Relaxed structures: CaMg2Ga2N4

In CaMg2Ga2N4, every Mg atom was replaced by Zn or Cd. Each began in the structure of CaMg2Ga2N4, and the atoms and the lattice relaxed within its symmetry.

CaMg2Ga2N4 (Cm), relaxed in r2SCAN+SOC (our DFT code):
{"group": "Cm", "cell": {"a": 11.349, "b": 3.291, "c": 8.157, "beta": 132.47}, "sites": [["Ca", "2a", 0.5, 0.5, 0.0029], ["Ga", "2a", 0.0874, 0.5, 0.3856], ["Ga", "2a", 0.1475, 0, 0.7854], ["Mg", "2a", 0.2952, 0.5, 0.1493], ["Mg", "2a", 0.3301, 0, 0.5147], ["N", "2a", 0.0613, 0.5, 0.812], ["N", "2a", 0.1515, 0, 0.5555], ["N", "2a", 0.2192, 0.5, 0.3118], ["N", "2a", 0.3728, 0, 0.0891]]}

CaMg2Ga2N4 (Cm), relaxed in PBEsol+D3 (SIESTA):
{"group": "Cm", "cell": {"a": 11.284, "b": 3.276, "c": 8.14, "beta": 131.92}, "sites": [["Ca", "2a", 0.0052, 0, 0.0073], ["Ga", "2a", 0.0843, 0.5, 0.3827], ["Ga", "2a", 0.146, 0, 0.7847], ["Mg", "2a", 0.2989, 0.5, 0.1523], ["Mg", "2a", 0.3319, 0, 0.5177], ["N", "2a", 0.0606, 0.5, 0.818], ["N", "2a", 0.1451, 0, 0.5499], ["N", "2a", 0.2197, 0.5, 0.312], ["N", "2a", 0.3733, 0, 0.0815]]}

CaZn2Ga2N4 (Cm), relaxed in PBEsol (our DFT code):
{"group": "Cm", "cell": {"a": 11.283, "b": 3.229, "c": 8.092, "beta": 132.32}, "sites": [["Ca", "2a", 0.4992, 0.5, 0.9971], ["Ga", "2a", 0.0882, 0.5, 0.3916], ["Ga", "2a", 0.1452, 0, 0.7854], ["N", "2a", 0.0528, 0.5, 0.8028], ["N", "2a", 0.1565, 0, 0.5626], ["N", "2a", 0.2176, 0.5, 0.3072], ["N", "2a", 0.3718, 0, 0.092], ["Zn", "2a", 0.2992, 0.5, 0.1593], ["Zn", "2a", 0.3345, 0, 0.5084]]}

CaZn2Ga2N4 (Cm), relaxed in PBEsol+D3 (SIESTA):
{"group": "Cm", "cell": {"a": 11.319, "b": 3.208, "c": 8.089, "beta": 132.87}, "sites": [["Ca", "2a", 0.4919, 0.5, 0.9873], ["Ga", "2a", 0.0908, 0.5, 0.3957], ["Ga", "2a", 0.1446, 0, 0.7862], ["N", "2a", 0.051, 0.5, 0.8024], ["N", "2a", 0.1659, 0, 0.5736], ["N", "2a", 0.2131, 0.5, 0.3011], ["N", "2a", 0.3728, 0, 0.0958], ["Zn", "2a", 0.3007, 0.5, 0.1627], ["Zn", "2a", 0.3341, 0, 0.5015]]}

CaCd2Ga2N4 (Cm), relaxed in PBEsol (our DFT code):
{"group": "Cm", "cell": {"a": 11.857, "b": 3.322, "c": 8.294, "beta": 131.2}, "sites": [["Ca", "2a", 0.4811, 0.5, 0.981], ["Cd", "2a", 0.1573, 0.5, 0.4646], ["Cd", "2a", 0.1826, 0, 0.8174], ["Ga", "2a", 0.3456, 0.5, 0.2091], ["Ga", "2a", 0.4241, 0, 0.6242], ["N", "2a", 0.1238, 0.5, 0.9435], ["N", "2a", 0.2988, 0, 0.6968], ["N", "2a", 0.3948, 0.5, 0.4815], ["N", "2a", 0.4268, 0, 0.1756]]}

CaCd2Ga2N4 (Cm), relaxed in r2SCAN+SOC (our DFT code):
{"group": "Cm", "cell": {"a": 11.934, "b": 3.334, "c": 8.314, "beta": 131.31}, "sites": [["Ca", "2a", 0.4815, 0.5, 0.9813], ["Cd", "2a", 0.1562, 0.5, 0.4634], ["Cd", "2a", 0.1828, 0, 0.8171], ["Ga", "2a", 0.3447, 0.5, 0.2093], ["Ga", "2a", 0.4242, 0, 0.6249], ["N", "2a", 0.1241, 0.5, 0.9439], ["N", "2a", 0.2985, 0, 0.6942], ["N", "2a", 0.3982, 0.5, 0.4846], ["N", "2a", 0.4248, 0, 0.1751]]}

CaCd2Ga2N4 (Cm), relaxed in PBEsol+D3 (SIESTA):
{"group": "Cm", "cell": {"a": 11.811, "b": 3.308, "c": 8.268, "beta": 130.86}, "sites": [["Ca", "2a", 0.4805, 0.5, 0.9828], ["Cd", "2a", 0.1565, 0.5, 0.4641], ["Cd", "2a", 0.1809, 0, 0.8168], ["Ga", "2a", 0.3457, 0.5, 0.208], ["Ga", "2a", 0.4238, 0, 0.6236], ["N", "2a", 0.1233, 0.5, 0.9472], ["N", "2a", 0.2982, 0, 0.6968], ["N", "2a", 0.3986, 0.5, 0.4829], ["N", "2a", 0.4276, 0, 0.1717]]}

CaCd2Ga2N4 (Cm), held on the lattice of CaMg2Ga2N4, relaxed in r2SCAN (our DFT code):
{"group": "Cm", "cell": {"a": 11.35, "b": 3.291, "c": 8.157, "beta": 132.47}, "sites": [["Ca", "2a", 0.0091, 0, 0.0052], ["Cd", "2a", 0.3212, 0.5, 0.1886], ["Cd", "2a", 0.3393, 0, 0.5312], ["Ga", "2a", 0.0774, 0.5, 0.3779], ["Ga", "2a", 0.1533, 0, 0.7922], ["N", "2a", 0.0744, 0.5, 0.8283], ["N", "2a", 0.1149, 0, 0.5282], ["N", "2a", 0.198, 0.5, 0.2964], ["N", "2a", 0.3774, 0, 0.0583]]}

CaCd2Ga2N4 (Cm), held on the lattice of CaMg2Ga2N4, relaxed in PBEsol (our DFT code):
{"group": "Cm", "cell": {"a": 11.304, "b": 3.285, "c": 8.142, "beta": 132.13}, "sites": [["Ca", "2a", 0.0107, 0, 0.0073], ["Cd", "2a", 0.3211, 0.5, 0.187], ["Cd", "2a", 0.3393, 0, 0.5304], ["Ga", "2a", 0.0773, 0.5, 0.3788], ["Ga", "2a", 0.1525, 0, 0.7923], ["N", "2a", 0.0726, 0.5, 0.8284], ["N", "2a", 0.1155, 0, 0.5291], ["N", "2a", 0.1984, 0.5, 0.2956], ["N", "2a", 0.3776, 0, 0.0574]]}

CaCd2Ga2N4 (Cm), held on the lattice of CaMg2Ga2N4, relaxed in PBEsol+D3 (SIESTA):
{"group": "Cm", "cell": {"a": 11.286, "b": 3.276, "c": 8.141, "beta": 131.94}, "sites": [["Ca", "2a", 0.0108, 0, 0.0059], ["Cd", "2a", 0.3221, 0.5, 0.1869], ["Cd", "2a", 0.3398, 0, 0.5294], ["Ga", "2a", 0.0779, 0.5, 0.3803], ["Ga", "2a", 0.1518, 0, 0.7928], ["N", "2a", 0.0714, 0.5, 0.831], ["N", "2a", 0.1157, 0, 0.5307], ["N", "2a", 0.1976, 0.5, 0.2937], ["N", "2a", 0.3781, 0, 0.0556]]}
